Relaxed structures: amorphous SiO2/HfO2 with an oxide layer of 50% Ga and 50% Te

Each slab has the added oxide between SiO2 below and HfO2 above. Learned potentials melted, quenched and relaxed it. DFT then relaxed only its middle, for up to 12 steps.

A slab (Ga4Hf24O110Si24Te4), relaxed in r2SCAN:
166
Lattice="10.5 0 0 0 10.5 0 0 0 30" pbc="T T F"
O 0.847 8.879 5.456
O 0.932 1.259 5.672
O 0.265 6.257 5.783
O 2.784 7.264 5.798
Si 1.23 7.497 6.226
Si 0.783 10.255 6.307
O 1.045 3.868 6.377
O 8.918 4.305 6.445
O 5.348 8.243 6.409
O 4.71 5.647 6.536
Si 10.377 4.962 6.69
Si 4.135 7.156 6.655
Si 1.398 2.364 6.801
O 9.794 10.191 6.904
O 8.168 1.87 7.027
O 2.973 2.084 7.102
O 4.761 0.127 7.193
O 6.418 3.913 7.223
O 2.071 10.156 7.326
Si 7.937 3.423 7.4
O 7.31 9.97 7.408
Si 5.804 9.42 7.477
Si 8.584 0.428 7.651
Si 3.33 0.616 7.732
Si 5.347 4.935 7.852
O 1.03 7.616 7.856
O 0.608 2.029 8.182
O 3.703 7.353 8.214
O 10.328 5.417 8.252
O 4.253 4.157 8.761
O 5.888 6.121 8.874
O 8.192 3.64 8.974
Si 0.256 6.779 9.021
O 5.713 8.797 8.98
O 9.165 0.664 9.172
O 3.46 0.611 9.339
Si 4.938 7.411 9.271
Si 10.46 1.563 9.585
O 9.574 7.601 9.749
O 1.472 6.399 10.03
O 2.478 2.832 10.235
Si 3.803 3.768 10.286
O 1.029 0.687 10.45
Si 2.55 1.232 10.519
O 10.031 2.827 10.513
Si 8.44 3.202 10.538
O 4.151 7.394 10.658
O 4.946 2.841 11.016
Si 2.784 6.558 10.975
O 8.245 9.567 11.073
O 7.807 1.837 11.167
O 3.378 5.055 11.175
Si 8.892 8.091 11.157
O 5.895 0.266 11.464
O 8.035 4.417 11.52
O 7.75 7.029 11.565
Si 7.498 0.343 11.773
O 3.354 0.946 11.891
Si 4.91 1.471 11.936
O 2.194 7.451 12.178
O 10.072 8.076 12.284
Si 7.547 5.683 12.461
O 6.046 5.613 12.994
Si 0.822 7.375 12.998
O 7.908 0.29 13.343
O 0.693 5.755 13.26
O 5.371 1.77 13.441
O 8.559 5.739 13.738
Te 10.058 4.536 14.191
O 4.112 4.046 14.347
Ga 4.971 5.696 14.423
O 3.568 6.908 14.401
O 1.093 8.18 14.408
O 1.351 3.317 14.45
Ga 7.482 10.163 14.973
Si 2.756 3.604 15.179
O 6.799 8.518 15.21
Hf 5.294 2.334 15.268
Te 10.496 0.867 15.514
Te 2.267 7.274 15.669
O 6.47 3.766 15.845
O 10.266 5.482 15.78
O 3.394 2.282 15.934
O 9.064 10.223 16.038
O 6.617 0.948 16.059
O 5.584 6.294 16.136
O 9.441 2.257 16.172
O 2.569 4.794 16.257
O 3.093 8.835 16.371
Si 6.53 7.613 16.492
O 7.778 6.725 17.048
O 1.015 0.569 17.073
Hf 6.552 4.788 17.547
Hf 8.002 1.487 17.611
Hf 9.666 6.192 17.565
O 5.855 8.491 17.73
O 8.592 4.366 17.891
Ga 3.978 8.373 17.895
O 9.888 8.21 18.137
Hf 2.636 4.445 18.223
O 4.713 4.164 18.274
O 1.117 6.03 18.294
O 3.742 6.628 18.323
O 6.679 2.641 18.549
O 0.881 3.432 18.491
O 7.59 10.386 18.684
Hf 1.291 1.506 18.802
O 9.595 1.722 19.055
O 3.152 2.341 19.065
O 6.369 6.016 19.259
O 4.07 9.597 19.28
O 9.412 5.993 19.611
Hf 9.412 3.683 19.682
Te 9.518 9.177 19.69
Hf 5.003 2.699 19.82
Hf 6.114 9.549 19.774
O 2.718 5.04 20.163
Hf 4.388 6.201 20.193
O 7.901 8.317 20.236
O 1.567 0.197 20.291
Hf 1.069 6.228 20.279
O 5.581 0.832 20.65
O 2.658 7.613 20.624
Hf 7.706 6.163 20.704
O 7.888 4.233 20.763
O 0.074 7.992 20.821
Ga 2.832 9.432 20.753
O 0.307 4.41 20.91
O 5.197 4.368 20.877
O 5.497 7.852 20.865
O 4.013 2.63 22.461
O 9.261 2.628 22.457
O 4.008 6.121 22.463
O 9.258 6.121 22.465
O 4.012 9.62 22.464
O 9.26 9.618 22.463
O 1.286 2.624 22.658
O 6.537 2.623 22.653
O 1.284 6.123 22.666
O 6.535 6.122 22.66
O 1.286 9.621 22.661
O 6.536 9.621 22.658
Hf 0.174 0.873 22.945
Hf 5.424 0.873 22.947
Hf 5.42 4.372 22.946
Hf 5.421 7.87 22.947
Hf 0.171 4.372 22.95
Hf 0.171 7.872 22.953
Hf 2.758 2.623 24.045
Hf 8.008 2.623 24.042
Hf 2.757 6.121 24.05
Hf 8.006 6.121 24.048
Hf 2.757 9.621 24.048
Hf 8.006 9.621 24.046
O 4.051 0.874 24.417
O 9.3 0.875 24.412
O 4.049 4.372 24.419
O 9.3 4.371 24.422
O 4.048 7.871 24.418
O 9.298 7.872 24.423
O 1.611 0.873 24.471
O 6.861 0.874 24.471
O 1.608 4.371 24.477
O 6.859 4.371 24.471
O 1.608 7.874 24.481
O 6.858 7.873 24.474
